Relaxed point defects in Hf5N2 (C2/c)

Each is one defect in a periodic cell, named by the atoms that it adds and removes. Nearby atoms may have rearranged, and its site needn't be the most stable one. Unless it was free, the lattice is the bulk crystal's, which may come from another functional.

One interstitial Ni atom (Hf50N20Ni), relaxed in r2SCAN with the lattice free:
71
Lattice="-8.6217 2.7588 5.8862 7.1239 8.2987 0.0354 -12.7292 -0.0099 -5.9894" pbc="T T T"
N -8.043 4.211 -4.797
Hf -13.08 0.511 -4.51
N -11.013 1.406 -4.183
Hf -9.007 2.409 -3.83
Hf -9.027 7.914 -3.832
Hf -11.954 3.189 -3.212
Hf -4.802 6.029 -3.182
Hf -14.983 2.394 -2.898
Hf -7.856 5.199 -2.768
Hf -0.757 7.915 -2.764
Hf -10.803 5.951 -2.191
Hf -3.663 8.768 -2.15
Hf -3.664 3.242 -2.138
N -15.928 4.197 -1.9
N -8.809 1.425 -1.817
N -1.677 4.2 -1.795
N -8.797 6.956 -1.837
Hf -6.732 2.283 -1.533
Hf -13.859 5.06 -1.547
Hf 0.404 5.081 -1.479
Hf -6.728 7.88 -1.5
N -4.639 1.429 -1.176
N -11.79 4.178 -1.209
N -4.658 6.983 -1.188
N -11.785 9.717 -1.249
Hf -9.774 3.206 -0.873
Hf -16.913 5.958 -0.911
Hf -9.821 8.676 -0.907
Hf -2.622 0.448 -0.82
Hf -2.656 5.978 -0.839
Hf -12.693 7.941 -0.285
Hf -12.717 2.395 -0.228
Hf 1.536 2.398 -0.185
Hf -5.591 5.174 -0.249
Hf 1.545 7.908 -0.165
Hf -15.806 2.979 -0.088
Hf -15.752 8.774 0.116
Hf -1.489 3.207 0.185
Hf -8.623 5.949 0.159
Hf -1.473 8.721 0.198
Hf -4.427 2.386 0.8
Hf -11.553 5.142 0.781
Hf 2.695 5.153 0.843
Hf -4.414 7.905 0.801
Hf -11.558 10.661 0.753
N -2.429 1.405 1.15
N -9.555 4.155 1.127
N -9.558 9.634 1.107
N -2.425 6.934 1.163
Hf -7.483 3.276 1.432
Hf -14.569 6.315 1.356
Hf -0.369 6.022 1.49
Hf -7.471 8.769 1.46
N -5.424 4.167 1.738
Ni -15.111 4.12 1.818
N -12.509 6.946 1.752
N 1.707 6.917 1.803
N -5.402 9.64 1.775
Hf -10.499 2.362 2.081
Hf -3.426 5.16 2.105
Hf -10.529 7.902 2.082
Hf -6.356 5.943 2.728
Hf -13.28 3.096 2.823
Hf 0.769 8.716 2.754
Hf -9.373 5.154 3.115
Hf -2.231 7.905 3.175
Hf -5.199 3.188 3.73
Hf -5.139 8.695 3.778
N -3.15 9.719 4.119
Hf -8.219 2.319 4.391
N -6.159 6.946 4.725
